Relaxed crystal structures

Mn2Ge (Fmmm), relaxed in r2SCAN:
{"group": "Fmmm", "cell": {"a": 4.427, "b": 4.716, "c": 8.299}, "sites": [["Mn", "8i", 0, 0, 0.3365], ["Ge", "4a", 0, 0, 0]]}
